Relaxed point defects in MgPd3 (I4/mmm)

Each is one defect in a periodic cell, named by the atoms that it adds and removes. Nearby atoms may have rearranged, and its site needn't be the most stable one. Unless it was free, the lattice is the bulk crystal's, which may come from another functional.

One interstitial H atom (HMg4Pd12), relaxed in r2SCAN with the lattice free:
17
Lattice="-3.9551 3.9551 0 7.9095 -0.0007 0 -5.9326 5.9326 -7.85" pbc="T T T"
Pd -3.881 5.979 -7.81
Pd 0.075 6.015 -7.81
Pd -5.876 7.974 -7.81
H -3.881 7.975 -7.81
Pd -1.885 7.975 -7.81
Mg -5.858 5.998 -5.858
Mg -1.903 5.997 -5.855
Pd -7.835 7.975 -5.832
Pd -3.881 7.975 -5.821
Pd -1.905 4.018 -3.885
Pd 2.054 4.022 -3.885
Pd -3.883 5.995 -3.885
Pd 0.076 5.999 -3.885
Pd -1.903 2.043 -1.937
Pd 2.052 2.042 -1.948
Mg -3.88 4.02 -1.911
Mg 0.074 4.02 -1.914
